Relaxed point defects in SiAs2 (Pbam)

Each is one defect in a periodic cell, named by the atoms that it adds and removes. Nearby atoms may have rearranged, and its site needn't be the most stable one. Unless it was free, the lattice is the bulk crystal's, which may come from another functional.

One interstitial C atom (As48CSi24, charge +1, atomic moments summing to 0.5 μB), loosely relaxed in r2SCAN+rVV10:
73
Lattice="-10.1712 0 0 0 0 -10.949 0 -15.0469 0" pbc="T T T"
Si -6.082 -5.394 -10.893
As -1.586 -4.391 -10.868
As -6.807 -3.158 -10.888
Si -0.825 -2.156 -10.898
As -2.708 -0.709 -10.906
As -9.841 -6.252 -9.732
As -5.599 -9.187 -9.16
As -0.498 -13.407 -9.141
As -6.101 -13.341 -9.133
Si -1.963 -11.534 -9.147
Si -7.041 -11.083 -9.146
As -1.037 -9.282 -9.146
As -4.603 -5.898 -9.085
Si -3.114 -4.022 -9.067
As -4.038 -1.768 -9.106
As -9.643 -1.608 -9.039
Si -8.154 -3.452 -8.935
C -8.741 -5.154 -8.648
As -7.944 -6.496 -7.463
As -7.424 -14.367 -7.31
Si -9.264 -12.846 -7.314
As -3.417 -11.956 -7.322
As -8.496 -10.616 -7.328
Si -4.178 -9.724 -7.334
As -2.33 -8.213 -7.325
Si -5.926 -5.2 -7.253
As -2.767 -0.691 -7.257
As -1.641 -4.441 -7.247
As -6.632 -2.939 -7.194
Si -0.907 -2.188 -7.245
As -0.512 -13.384 -5.494
As -6.101 -13.323 -5.484
Si -1.954 -11.491 -5.495
Si -7.039 -11.069 -5.495
As -5.596 -9.171 -5.517
As -1.006 -9.238 -5.486
As -9.164 -5.657 -5.488
As -4.564 -5.887 -5.446
Si -3.119 -3.995 -5.444
Si -8.15 -3.445 -5.419
As -4.057 -1.744 -5.421
As -9.675 -1.62 -5.414
As -7.814 -6.84 -3.79
As -7.417 -14.382 -3.674
Si -9.255 -12.859 -3.673
As -3.421 -11.944 -3.682
As -8.497 -10.626 -3.67
Si -4.186 -9.714 -3.684
As -2.341 -8.203 -3.669
Si -5.977 -5.327 -3.63
As -1.645 -4.487 -3.634
As -6.713 -3.086 -3.556
Si -0.91 -2.226 -3.603
As -2.748 -0.72 -3.571
As -9.186 -5.844 -2.016
As -0.5 -13.397 -1.852
Si -1.954 -11.51 -1.854
As -6.1 -13.344 -1.836
Si -7.038 -11.089 -1.845
As -1.016 -9.251 -1.842
As -5.597 -9.191 -1.847
As -4.623 -5.939 -1.762
Si -3.095 -4.086 -1.802
Si -8.231 -3.583 -1.803
As -4.018 -1.819 -1.755
As -9.632 -1.668 -1.809
As -7.933 -6.98 -0.219
As -7.418 -14.389 -0.016
Si -9.26 -12.87 -0.021
As -3.413 -11.979 -0.038
As -8.499 -10.64 -0.028
Si -4.188 -9.752 -0.025
As -2.357 -8.23 -0.026

One interstitial O atom (As48OSi24, charge -2), loosely relaxed in r2SCAN+rVV10:
73
Lattice="-10.1712 0 0 0 0 -10.949 0 -15.0469 0" pbc="T T T"
As -8.419 -10.629 -10.897
As -0.458 -13.416 -9.185
As -6.126 -13.321 -9.176
Si -1.857 -11.492 -9.153
As -5.543 -9.082 -9.234
As -9.141 -5.851 -9.157
As -4.562 -5.888 -9.158
Si -3.141 -3.972 -9.154
Si -8.226 -3.587 -9.156
As -9.662 -1.685 -9.154
As -4.047 -1.707 -9.16
As -0.996 -9.211 -9.127
Si -6.929 -11.027 -8.84
As -7.386 -14.363 -7.317
Si -9.254 -12.872 -7.32
As -3.253 -11.997 -7.323
O -6.019 -11.052 -7.325
As -8.784 -10.594 -7.326
Si -4.375 -9.894 -7.321
As -2.431 -8.323 -7.322
As -7.808 -6.896 -7.329
Si -5.979 -5.361 -7.33
As -1.682 -4.448 -7.326
As -6.765 -3.136 -7.324
Si -0.912 -2.22 -7.331
As -2.721 -0.662 -7.331
Si -6.947 -11.016 -5.776
As -0.461 -13.415 -5.464
As -6.122 -13.302 -5.456
Si -1.856 -11.486 -5.486
As -0.984 -9.207 -5.506
As -9.145 -5.85 -5.516
As -4.563 -5.888 -5.496
Si -3.14 -3.974 -5.508
Si -8.226 -3.588 -5.504
As -9.662 -1.686 -5.505
As -4.047 -1.709 -5.517
As -5.552 -9.076 -5.418
Si -9.205 -12.815 -3.668
As -3.348 -11.913 -3.681
As -8.421 -10.627 -3.749
Si -4.133 -9.688 -3.664
As -7.822 -6.883 -3.677
Si -5.992 -5.35 -3.681
As -1.678 -4.435 -3.678
As -6.765 -3.123 -3.677
Si -0.911 -2.207 -3.68
As -2.734 -0.663 -3.675
As -7.394 -14.365 -3.646
As -2.281 -8.187 -3.647
As -5.558 -9.211 -1.851
As -4.578 -5.888 -1.853
As -9.152 -5.824 -1.865
Si -3.14 -3.985 -1.858
Si -8.23 -3.57 -1.857
As -9.664 -1.667 -1.855
As -4.057 -1.725 -1.864
As -0.449 -13.377 -1.847
As -6.069 -13.298 -1.838
Si -1.886 -11.487 -1.844
Si -7.081 -11.059 -1.841
As -0.924 -9.24 -1.839
As -7.398 -14.373 -0.048
Si -9.201 -12.814 -0.028
As -3.349 -11.921 -0.022
Si -4.133 -9.693 -0.035
As -2.293 -8.19 -0.049
As -7.821 -6.883 -0.04
Si -5.992 -5.35 -0.029
As -1.681 -4.435 -0.025
As -6.768 -3.124 -0.026
Si -0.911 -2.208 -0.035
As -2.733 -0.663 -0.041

One interstitial O atom (As48OSi24), loosely relaxed in r2SCAN+rVV10:
73
Lattice="-10.1712 0 0 0 0 -10.949 0 -15.0469 0" pbc="T T T"
Si -6.036 -5.344 -10.907
As -1.691 -4.391 -10.936
As -6.774 -3.096 -10.947
Si -0.938 -2.153 -10.934
As -0.46 -13.37 -9.134
As -6.035 -13.335 -9.125
Si -1.905 -11.486 -9.131
Si -6.974 -11.079 -9.129
As -5.536 -9.179 -9.134
As -0.991 -9.236 -9.125
As -9.232 -6.413 -9.118
As -4.576 -5.866 -9.12
O -9.215 -4.607 -9.109
Si -3.155 -3.952 -9.123
Si -8.26 -3.299 -9.116
As -4.088 -1.699 -9.129
As -9.727 -1.466 -9.12
As -7.36 -14.377 -7.311
Si -9.2 -12.852 -7.311
As -3.355 -11.944 -7.307
As -8.432 -10.624 -7.309
Si -4.111 -9.711 -7.307
As -2.28 -8.179 -7.29
Si -6.026 -5.337 -7.33
As -1.681 -4.399 -7.306
As -6.768 -3.09 -7.281
Si -0.938 -2.155 -7.308
As -2.786 -0.645 -7.285
As -7.736 -6.991 -7.204
As -0.442 -13.387 -5.488
As -6.04 -13.34 -5.473
Si -1.881 -11.49 -5.486
Si -6.968 -11.081 -5.481
As -5.515 -9.191 -5.472
As -0.944 -9.23 -5.475
As -9.157 -5.851 -5.507
As -4.614 -5.85 -5.484
Si -3.151 -3.964 -5.487
Si -8.251 -3.575 -5.489
As -9.687 -1.673 -5.469
As -4.088 -1.709 -5.467
As -7.362 -14.379 -3.652
Si -9.199 -12.858 -3.657
As -3.327 -11.963 -3.662
As -8.432 -10.63 -3.665
Si -4.098 -9.742 -3.656
As -2.277 -8.204 -3.654
As -7.863 -6.872 -3.645
Si -6.029 -5.34 -3.646
As -1.707 -4.431 -3.642
As -6.81 -3.121 -3.642
Si -0.937 -2.203 -3.645
As -2.759 -0.665 -3.649
As -0.443 -13.387 -1.829
As -6.04 -13.334 -1.824
Si -1.879 -11.489 -1.83
Si -6.971 -11.078 -1.833
As -5.514 -9.19 -1.843
As -0.945 -9.229 -1.821
As -9.164 -5.853 -1.802
As -4.624 -5.856 -1.8
Si -3.162 -3.964 -1.814
Si -8.253 -3.578 -1.806
As -9.687 -1.674 -1.821
As -4.098 -1.704 -1.842
As -7.749 -6.993 -0.093
As -7.364 -14.371 -0.003
Si -9.203 -12.848 -0.004
As -3.35 -11.947 -0.019
As -8.431 -10.622 -0.011
Si -4.11 -9.715 -0.005
As -2.284 -8.177 -0.02
As -2.789 -0.648 -0.012

One interstitial O atom (As48OSi24, charge -1, atomic moments summing to 0.6 μB), loosely relaxed in r2SCAN+rVV10:
73
Lattice="-10.1712 0 0 0 0 -10.949 0 -15.0469 0" pbc="T T T"
As -8.479 -10.594 -10.923
As -0.476 -13.447 -9.197
As -6.157 -13.261 -9.186
Si -1.934 -11.578 -9.158
As -5.538 -9.059 -9.244
As -4.532 -5.873 -9.151
As -4.025 -1.698 -9.154
As -1.035 -9.324 -9.11
As -9.117 -5.849 -9.147
Si -3.108 -3.961 -9.146
Si -8.193 -3.589 -9.15
As -9.626 -1.688 -9.149
Si -6.969 -10.973 -8.873
As -7.417 -14.319 -7.331
Si -9.296 -12.849 -7.337
As -3.351 -12.052 -7.336
O -6.09 -10.997 -7.336
As -8.842 -10.55 -7.333
Si -4.408 -9.91 -7.32
As -2.407 -8.349 -7.318
As -7.778 -6.883 -7.319
Si -5.946 -5.352 -7.32
As -1.652 -4.443 -7.319
As -6.736 -3.129 -7.319
Si -0.873 -2.22 -7.325
As -2.688 -0.671 -7.325
Si -6.977 -10.979 -5.777
As -0.47 -13.442 -5.477
As -6.156 -13.259 -5.462
Si -1.936 -11.577 -5.501
As -1.036 -9.322 -5.521
As -4.527 -5.872 -5.49
As -9.118 -5.847 -5.505
Si -3.108 -3.959 -5.503
Si -8.193 -3.587 -5.497
As -9.626 -1.686 -5.499
As -4.025 -1.7 -5.512
As -5.549 -9.06 -5.404
As -7.413 -14.342 -3.656
Si -9.228 -12.805 -3.678
As -3.409 -11.949 -3.678
As -8.472 -10.584 -3.729
Si -4.136 -9.703 -3.66
As -2.26 -8.217 -3.656
As -7.793 -6.869 -3.664
Si -5.956 -5.345 -3.674
As -1.649 -4.422 -3.672
As -6.735 -3.121 -3.668
Si -0.88 -2.197 -3.674
As -2.709 -0.66 -3.673
As -0.46 -13.409 -1.862
Si -1.927 -11.548 -1.851
As -0.938 -9.32 -1.851
As -5.553 -9.171 -1.851
As -9.13 -5.823 -1.852
Si -3.109 -3.972 -1.852
As -4.035 -1.714 -1.862
As -6.105 -13.261 -1.841
Si -7.088 -11.015 -1.848
As -4.538 -5.88 -1.846
Si -8.199 -3.57 -1.849
As -9.633 -1.669 -1.846
As -7.417 -14.35 -0.048
Si -9.231 -12.806 -0.041
As -3.414 -11.947 -0.039
Si -4.131 -9.693 -0.043
As -2.258 -8.22 -0.047
As -7.797 -6.874 -0.031
Si -5.959 -5.35 -0.025
As -1.653 -4.425 -0.019
As -6.735 -3.125 -0.02
Si -0.88 -2.201 -0.026
As -2.709 -0.665 -0.036

One interstitial S atom (As48SSi24, charge -2), relaxed in r2SCAN+rVV10:
73
Lattice="-10.1712 0 0 0 0 -10.949 0 -15.0469 0" pbc="T T T"
As -8.251 -6.881 -10.083
Si -6.414 -5.369 -10.087
As -2.033 -4.52 -10.075
As -7.065 -3.089 -10.074
Si -1.271 -2.275 -10.078
As -3.121 -0.773 -10.083
As -0.12 -13.343 -9.997
As -5.73 -13.213 -9.983
Si -1.587 -11.469 -9.993
Si -6.718 -11.005 -9.996
As -5.213 -9.169 -9.994
As -0.718 -9.201 -9.975
S -8.263 -0.473 -10.03
As -5.01 -5.931 -8.256
As -9.51 -5.736 -8.267
Si -3.514 -4.083 -8.267
Si -8.562 -3.492 -8.272
As -4.438 -1.822 -8.262
As -7.068 -14.351 -8.22
Si -8.875 -12.776 -8.172
As -3.025 -11.968 -8.166
As -8.173 -10.512 -8.188
Si -3.838 -9.757 -8.154
As -2.056 -8.182 -8.155
As -10.102 -1.68 -8.206
As -8.198 -6.819 -6.452
Si -6.39 -5.282 -6.445
As -2.117 -4.61 -6.401
As -7.123 -3.035 -6.427
Si -1.32 -2.394 -6.419
As -3.1 -0.81 -6.418
As -0.079 -13.338 -6.332
As -5.7 -13.034 -6.307
Si -1.571 -11.495 -6.33
Si -6.719 -10.92 -6.324
As -0.69 -9.225 -6.35
As -5.205 -9.088 -6.341
As -5.054 -5.922 -4.605
As -9.492 -5.761 -4.619
Si -3.565 -4.092 -4.604
Si -8.575 -3.507 -4.607
As -4.451 -1.818 -4.607
As -10.123 -1.719 -4.606
As -6.962 -14.121 -4.509
Si -8.862 -12.708 -4.519
As -3.053 -12.012 -4.536
As -8.208 -10.429 -4.534
Si -3.838 -9.771 -4.523
As -2.026 -8.226 -4.512
As -8.201 -6.816 -2.769
Si -6.392 -5.284 -2.771
As -2.108 -4.598 -2.794
As -7.129 -3.039 -2.769
Si -1.308 -2.383 -2.787
As -3.09 -0.8 -2.791
As -0.08 -13.337 -2.706
As -5.687 -13 -2.729
Si -1.592 -11.508 -2.704
Si -6.724 -10.898 -2.722
As -0.697 -9.244 -2.666
As -5.197 -9.076 -2.708
As -5.003 -5.935 -0.961
As -9.516 -5.742 -0.964
As -4.433 -1.823 -0.973
As -10.089 -1.677 -0.99
As -7.037 -14.319 -0.851
Si -8.869 -12.771 -0.867
As -3.045 -11.97 -0.877
As -8.176 -10.501 -0.866
Si -3.844 -9.755 -0.885
As -2.048 -8.192 -0.874
Si -3.515 -4.082 -0.947
Si -8.564 -3.499 -0.939

One interstitial S atom (As48SSi24), loosely relaxed in r2SCAN+rVV10:
73
Lattice="-10.1712 0 0 0 0 -10.949 0 -15.0469 0" pbc="T T T"
As -7.368 -14.388 -10.935
Si -9.206 -12.861 -10.931
As -8.429 -10.633 -10.945
As -2.272 -8.24 -10.931
Si -6.022 -5.339 -10.943
As -0.47 -13.391 -9.116
As -6.042 -13.346 -9.108
Si -1.987 -11.566 -9.113
Si -6.971 -11.089 -9.114
As -1.014 -9.366 -9.106
As -5.523 -9.197 -9.118
As -9.054 -6.902 -9.129
As -4.588 -5.85 -9.136
S -9.588 -4.747 -9.125
Si -3.226 -3.901 -9.141
Si -8.152 -3.211 -9.132
As -4.135 -1.64 -9.14
As -9.757 -1.453 -9.136
As -7.367 -14.389 -7.293
Si -9.203 -12.86 -7.301
As -3.412 -11.996 -7.267
As -8.425 -10.632 -7.292
Si -4.121 -9.745 -7.275
As -2.273 -8.242 -7.294
Si -6.013 -5.324 -7.328
As -1.818 -4.351 -7.269
Si -0.979 -2.139 -7.31
As -2.808 -0.594 -7.304
As -6.74 -3.073 -7.242
As -7.617 -7.054 -7.116
As -9.176 -5.864 -5.57
As -0.435 -13.417 -5.479
Si -1.894 -11.54 -5.477
Si -6.972 -11.089 -5.453
As -0.951 -9.286 -5.464
As -4.63 -5.814 -5.469
Si -3.266 -3.864 -5.462
Si -8.291 -3.581 -5.505
As -9.709 -1.666 -5.485
As -4.133 -1.59 -5.454
As -6.055 -13.352 -5.448
As -5.508 -9.209 -5.433
As -7.931 -6.881 -3.666
Si -6.093 -5.348 -3.663
As -1.786 -4.372 -3.658
As -6.861 -3.129 -3.652
Si -0.962 -2.174 -3.658
As -2.745 -0.581 -3.661
As -7.379 -14.41 -3.64
Si -9.2 -12.875 -3.642
As -3.33 -12.004 -3.646
As -8.445 -10.64 -3.644
Si -4.074 -9.778 -3.642
As -2.26 -8.231 -3.64
As -4.637 -5.824 -1.853
Si -3.269 -3.87 -1.866
As -4.139 -1.59 -1.883
As -6.058 -13.351 -1.818
As -0.436 -13.415 -1.81
Si -1.894 -11.537 -1.805
Si -6.972 -11.089 -1.822
As -0.953 -9.282 -1.804
As -5.504 -9.212 -1.849
As -9.17 -5.871 -1.768
Si -8.293 -3.584 -1.81
As -9.705 -1.664 -1.833
As -7.631 -7.064 -0.202
As -1.816 -4.348 -0.051
As -6.737 -3.085 -0.063
As -3.405 -11.994 -0.024
Si -4.117 -9.746 -0.003
Si -0.979 -2.135 -0.015
As -2.815 -0.6 -0.019

One interstitial S atom (As48SSi24, charge -1, atomic moments summing to 0.5 μB), loosely relaxed in r2SCAN+rVV10:
73
Lattice="-10.1712 0 0 0 0 -10.949 0 -15.0469 0" pbc="T T T"
As -2.926 -11.851 -10.942
As -7.899 -6.865 -10.948
Si -6.062 -5.345 -10.945
As -1.734 -4.43 -10.943
As -6.828 -3.11 -10.939
Si -0.985 -2.195 -10.946
Si -6.919 -11.129 -9.16
As -0.434 -13.371 -9.102
As -5.57 -9.1 -9.071
As -0.909 -9.063 -9.11
As -4.642 -5.886 -9.121
As -9.218 -5.82 -9.126
Si -3.202 -3.98 -9.128
Si -8.288 -3.564 -9.119
As -9.739 -1.67 -9.114
As -4.132 -1.722 -9.136
As -6.19 -13.475 -9.004
Si -1.698 -11.359 -9.02
Si -9.216 -12.89 -7.258
As -3.31 -11.864 -7.335
As -8.435 -10.679 -7.3
Si -4.111 -9.651 -7.311
As -2.284 -8.108 -7.274
As -7.9 -6.881 -7.298
Si -6.067 -5.354 -7.298
As -1.746 -4.441 -7.297
As -6.827 -3.118 -7.288
Si -0.99 -2.213 -7.293
As -2.818 -0.678 -7.297
As -7.507 -14.523 -7.212
As -6.102 -13.45 -5.475
As -0.537 -13.366 -5.481
Si -1.893 -11.428 -5.471
Si -6.995 -11.144 -5.477
As -5.546 -9.23 -5.478
As -0.938 -9.174 -5.47
As -4.651 -5.893 -5.47
As -9.226 -5.817 -5.485
Si -3.205 -3.993 -5.474
Si -8.299 -3.565 -5.472
As -9.749 -1.676 -5.47
As -4.136 -1.732 -5.48
As -7.534 -14.535 -3.774
Si -9.224 -12.877 -3.707
As -8.429 -10.674 -3.663
As -2.29 -8.11 -3.68
As -7.908 -6.874 -3.652
Si -0.991 -2.213 -3.651
As -2.816 -0.674 -3.653
As -3.309 -11.866 -3.614
Si -4.114 -9.651 -3.644
Si -6.068 -5.355 -3.645
As -1.75 -4.442 -3.637
As -6.828 -3.12 -3.645
As -6.21 -13.519 -1.981
As -0.436 -13.357 -1.859
Si -1.702 -11.355 -1.918
As -5.564 -9.097 -1.895
Si -6.901 -11.149 -1.792
As -0.914 -9.06 -1.83
As -4.642 -5.883 -1.818
As -9.221 -5.818 -1.829
Si -3.205 -3.976 -1.818
Si -8.288 -3.562 -1.823
As -9.739 -1.67 -1.827
As -4.131 -1.718 -1.828
As -7.449 -14.438 -0.006
Si -9.209 -12.853 -0.003
S -5.445 -11.714 -0.038
As -8.472 -10.629 -0.012
Si -4.188 -9.741 0.001
As -2.307 -8.137 -0.001
As -2.816 -0.657 0.001

One interstitial Fe atom (As48FeSi24, charge +2, atomic moments summing to 3.7 μB), loosely relaxed in r2SCAN+rVV10:
73
Lattice="-10.1712 0 0 0 0 -10.949 0 -15.0469 0" pbc="T T T"
As -3.211 -11.883 -10.912
As -8.417 -10.67 -10.948
Si -4.11 -9.692 -10.939
Si -0.996 -2.165 -10.93
As -2.93 -0.724 -10.882
Fe -3.452 -13.84 -9.123
As -6.048 -13.381 -9.123
As -0.415 -13.35 -9.127
Si -1.703 -11.341 -9.129
Si -6.941 -11.094 -9.129
As -5.539 -9.179 -9.129
As -0.886 -9.069 -9.123
As -4.688 -5.908 -9.124
As -9.254 -5.788 -9.136
Si -3.223 -4.038 -9.126
Si -8.302 -3.541 -9.125
As -4.286 -1.848 -9.134
As -9.742 -1.625 -9.123
As -3.202 -11.88 -7.352
As -2.926 -0.727 -7.371
As -7.299 -14.455 -7.281
Si -9.137 -12.918 -7.289
As -8.408 -10.673 -7.314
Si -4.112 -9.695 -7.314
As -2.275 -8.169 -7.273
As -7.95 -6.855 -7.305
Si -6.1 -5.346 -7.297
As -1.774 -4.387 -7.273
As -6.852 -3.11 -7.287
Si -0.992 -2.166 -7.316
As -0.396 -13.442 -5.476
As -6.001 -13.345 -5.471
Si -6.95 -11.095 -5.474
As -5.506 -9.195 -5.473
As -0.925 -9.25 -5.469
As -9.258 -5.815 -5.475
As -4.671 -5.846 -5.47
Si -3.264 -3.922 -5.471
Si -8.325 -3.559 -5.476
As -9.758 -1.642 -5.477
As -4.216 -1.647 -5.457
Si -1.809 -11.524 -5.443
As -7.283 -14.437 -3.653
Si -9.131 -12.915 -3.652
As -3.323 -11.975 -3.659
As -8.425 -10.66 -3.658
Si -4.071 -9.731 -3.653
Si -6.102 -5.328 -3.651
As -2.836 -0.612 -3.651
As -2.238 -8.198 -3.65
As -7.93 -6.86 -3.649
As -1.801 -4.377 -3.646
As -6.865 -3.097 -3.647
Si -1.014 -2.16 -3.65
Si -1.815 -11.526 -1.862
As -4.215 -1.648 -1.861
As -0.4 -13.442 -1.834
As -6.004 -13.337 -1.826
Si -6.955 -11.091 -1.827
As -0.927 -9.254 -1.818
As -5.507 -9.195 -1.836
As -9.257 -5.814 -1.835
As -4.672 -5.843 -1.828
Si -3.263 -3.921 -1.832
Si -8.322 -3.558 -1.825
As -9.758 -1.645 -1.816
As -7.302 -14.45 -0.026
Si -9.143 -12.916 -0.016
As -2.275 -8.163 -0.031
As -7.947 -6.861 -0.001
Si -6.102 -5.346 -0.004
As -1.774 -4.388 -0.019
As -6.849 -3.108 -0.001

One interstitial Fe atom (As48FeSi24, charge +4), loosely relaxed in r2SCAN+rVV10:
73
Lattice="-10.1712 0 0 0 0 -10.949 0 -15.0469 0" pbc="T T T"
As -7.664 -6.685 -10.936
Si -5.796 -5.202 -10.936
As -1.536 -4.252 -10.935
As -6.507 -2.942 -10.931
Si -0.714 -2.06 -10.935
As -6.266 -13.27 -9.16
Si -2.26 -11.72 -9.21
Si -7.257 -11.038 -9.158
As -0.541 -13.697 -9.07
As -1.203 -9.533 -9.124
As -5.719 -9.223 -9.137
As -4.381 -5.743 -9.12
As -8.977 -5.622 -9.133
Si -2.991 -3.808 -9.107
Si -7.966 -3.397 -9.112
As -9.512 -1.545 -9.081
As -3.946 -1.517 -9.101
As -7.48 -14.448 -7.311
As -3.648 -12.142 -7.307
As -8.72 -10.644 -7.326
Si -4.34 -9.844 -7.302
As -2.465 -8.375 -7.329
As -7.673 -6.694 -7.309
Si -5.79 -5.227 -7.289
As -1.532 -4.316 -7.289
As -6.504 -2.966 -7.278
Si -0.758 -2.101 -7.27
As -2.564 -0.533 -7.295
Si -9.335 -12.924 -7.233
As -0.645 -13.506 -5.48
As -6.271 -13.311 -5.472
Si -2.162 -11.653 -5.487
Si -7.238 -11.06 -5.485
As -1.186 -9.425 -5.47
As -5.724 -9.221 -5.481
As -4.388 -5.787 -5.462
As -8.959 -5.638 -5.469
Si -2.987 -3.857 -5.466
Si -7.97 -3.404 -5.459
As -9.488 -1.556 -5.462
As -3.92 -1.561 -5.485
Si -9.36 -12.915 -3.706
As -3.648 -12.126 -3.661
As -8.709 -10.647 -3.655
Si -0.753 -2.093 -3.653
As -7.514 -14.443 -3.649
Si -4.333 -9.835 -3.647
As -2.456 -8.366 -3.626
As -7.671 -6.698 -3.624
Si -5.793 -5.227 -3.638
As -1.528 -4.309 -3.63
As -6.5 -2.965 -3.64
As -2.563 -0.531 -3.644
As -0.551 -13.799 -1.913
As -3.941 -1.512 -1.854
As -6.266 -13.318 -1.813
Si -2.209 -11.757 -1.797
Si -7.234 -11.075 -1.83
As -1.199 -9.533 -1.825
As -5.725 -9.237 -1.828
As -4.379 -5.736 -1.806
As -8.968 -5.628 -1.814
Si -2.991 -3.803 -1.823
Si -7.95 -3.409 -1.809
As -9.499 -1.556 -1.832
As -7.538 -14.415 -0.013
Fe -1.78 -13.272 -0.025
Si -9.432 -12.903 -0.005
As -3.938 -12.236 -0.004
As -8.734 -10.641 -0.04
Si -4.333 -9.826 -0.002
As -2.441 -8.398 -0.011
As -2.569 -0.538 -0.002

One interstitial Fe atom (As48FeSi24, atomic moments summing to 1.8 μB), loosely relaxed in r2SCAN+rVV10:
73
Lattice="-10.1712 0 0 0 0 -10.949 0 -15.0469 0" pbc="T T T"
As -7.269 -14.687 -10.946
Si -9.281 -12.734 -10.947
As -8.611 -10.371 -10.946
Si -4.17 -9.677 -10.947
As -2.313 -8.185 -10.947
As -7.846 -6.858 -10.935
Si -6.002 -5.345 -10.932
As -1.686 -4.432 -10.929
As -6.768 -3.12 -10.927
Si -0.929 -2.199 -10.933
As -2.768 -0.675 -10.935
Si -7.068 -10.949 -9.156
As -0.5 -13.371 -9.144
Si -1.97 -11.497 -9.12
As -1.024 -9.245 -9.107
As -5.564 -9.11 -9.114
As -4.59 -5.876 -9.1
As -9.167 -5.817 -9.115
Si -3.143 -3.981 -9.107
Si -8.234 -3.559 -9.108
As -9.681 -1.666 -9.108
As -4.078 -1.726 -9.113
As -6.003 -13.48 -9.045
As -7.472 -14.435 -7.29
Si -9.256 -12.863 -7.315
As -3.413 -11.942 -7.286
As -8.493 -10.633 -7.297
Si -4.173 -9.709 -7.284
As -2.331 -8.187 -7.288
As -7.848 -6.862 -7.283
Si -6.013 -5.336 -7.281
As -1.681 -4.438 -7.278
As -6.776 -3.104 -7.277
Si -0.925 -2.204 -7.283
As -2.76 -0.678 -7.281
As -6.146 -13.39 -5.473
As -0.487 -13.372 -5.469
Si -1.933 -11.48 -5.472
Si -7.027 -11.112 -5.471
As -5.604 -9.19 -5.468
As -0.99 -9.228 -5.469
As -4.593 -5.878 -5.457
As -9.17 -5.812 -5.467
Si -3.142 -3.983 -5.46
Si -8.238 -3.555 -5.457
As -9.684 -1.661 -5.456
As -4.083 -1.726 -5.467
As -7.469 -14.443 -3.666
As -3.411 -11.943 -3.664
As -8.495 -10.636 -3.658
Si -4.161 -9.709 -3.656
As -2.318 -8.19 -3.653
Si -9.253 -12.866 -3.623
As -7.849 -6.86 -3.636
Si -6.012 -5.336 -3.637
As -1.68 -4.436 -3.63
As -6.774 -3.104 -3.628
Si -0.924 -2.203 -3.631
As -2.76 -0.677 -3.64
As -5.999 -13.526 -1.891
As -0.508 -13.369 -1.799
Si -1.972 -11.493 -1.824
Si -7.07 -10.933 -1.783
As -1.013 -9.248 -1.818
As -5.555 -9.104 -1.837
As -4.591 -5.873 -1.812
As -9.169 -5.815 -1.815
Si -3.142 -3.98 -1.814
Si -8.234 -3.558 -1.809
As -9.679 -1.664 -1.803
As -4.077 -1.726 -1.821
Fe -7.043 -12.42 -0.014
As -3.446 -11.927 -0.002

One interstitial Fe atom (As48FeSi24, charge -2), relaxed in r2SCAN+rVV10:
73
Lattice="-10.1712 0 0 0 0 -10.949 0 -15.0469 0" pbc="T T T"
As -7.834 -6.864 -10.948
Si -6.005 -5.33 -10.946
As -1.679 -4.411 -10.939
As -6.768 -3.101 -10.938
Si -0.939 -2.172 -10.945
Si -7.003 -11.033 -9.269
As -5.969 -13.525 -9.188
As -0.523 -13.395 -9.121
Si -1.951 -11.507 -9.125
As -0.977 -9.264 -9.1
As -5.559 -9.107 -9.131
As -4.579 -5.855 -9.12
As -9.157 -5.805 -9.132
Si -3.146 -3.946 -9.126
Si -8.241 -3.541 -9.121
As -4.073 -1.693 -9.126
As -9.69 -1.645 -9.113
As -8.404 -10.652 -7.369
As -7.404 -14.403 -7.328
Si -9.213 -12.862 -7.343
As -3.415 -11.914 -7.296
Si -4.172 -9.68 -7.303
As -2.307 -8.193 -7.294
As -7.837 -6.856 -7.3
Si -6.009 -5.321 -7.302
As -1.693 -4.422 -7.293
As -6.779 -3.09 -7.29
Si -0.935 -2.189 -7.29
As -2.757 -0.643 -7.291
As -6.119 -13.385 -5.477
As -0.442 -13.338 -5.48
Si -1.931 -11.478 -5.48
Si -7.018 -11.122 -5.483
As -5.601 -9.188 -5.477
As -0.969 -9.23 -5.475
As -4.601 -5.868 -5.469
As -9.157 -5.804 -5.478
Si -3.153 -3.971 -5.474
Si -8.244 -3.54 -5.471
As -4.072 -1.713 -5.479
As -9.686 -1.642 -5.467
As -3.415 -11.922 -3.669
Si -4.165 -9.689 -3.655
As -2.305 -8.199 -3.664
Si -0.935 -2.193 -3.65
As -2.758 -0.646 -3.654
As -7.392 -14.402 -3.625
Si -9.207 -12.863 -3.619
As -8.406 -10.653 -3.616
As -7.837 -6.858 -3.642
Si -6.009 -5.322 -3.641
As -1.694 -4.424 -3.642
As -6.778 -3.09 -3.641
As -5.952 -13.555 -1.751
As -0.523 -13.39 -1.843
Si -1.953 -11.505 -1.834
As -0.966 -9.27 -1.844
As -5.553 -9.107 -1.834
As -4.58 -5.857 -1.819
As -9.157 -5.803 -1.824
Si -3.146 -3.95 -1.818
Si -8.24 -3.539 -1.819
As -4.074 -1.701 -1.834
As -9.69 -1.645 -1.824
Si -7.009 -11.015 -1.698
As -7.312 -14.685 -0.001
Si -9.32 -12.772 -0.006
Fe -7.232 -12.386 -0.02
As -3.425 -11.918 -0.009
As -8.672 -10.394 -0.012
Si -4.148 -9.664 -0.004
As -2.26 -8.205 -0.008
As -2.769 -0.632 0
